Relaxed crystal structures

SmPtGa3 (I-4m2), relaxed in r2SCAN:
{"group": "I-4m2", "cell": {"a": 4.152, "c": 10.748}, "sites": [["Sm", "2a", 0, 0, 0], ["Pt", "2c", 0, 0.5, 0.25], ["Ga", "2d", 0, 0.5, 0.75], ["Ga", "4e", 0, 0, 0.3864]]}

CaPtGa3 (I4mm), relaxed in r2SCAN:
{"group": "I4mm", "cell": {"a": 4.23, "c": 10.789}, "sites": [["Ca", "2a", 0, 0, 0], ["Pt", "2a", 0, 0, 0.3777], ["Ga", "2a", 0, 0, 0.6051], ["Ga", "4b", 0, 0.5, 0.2515]]}

Pt6GaGe (I-42m), relaxed in r2SCAN:
{"group": "I-42m", "cell": {"a": 5.513, "c": 7.96}, "sites": [["Pt", "4c", 0, 0.5, 0], ["Pt", "8i", 0.1975, 0.1975, 0.2546], ["Ga", "2a", 0, 0, 0], ["Ge", "2b", 0, 0, 0.5]]}
